Relaxed crystal structures

Mg2PCl (I-42d), relaxed in r2SCAN:
{"group": "I-42d", "cell": {"a": 5.717, "c": 12.199}, "sites": [["P", "4a", 0, 0, 0], ["Cl", "4b", 0, 0, 0.5], ["Mg", "8d", 0.2164, 0.25, 0.125]]}
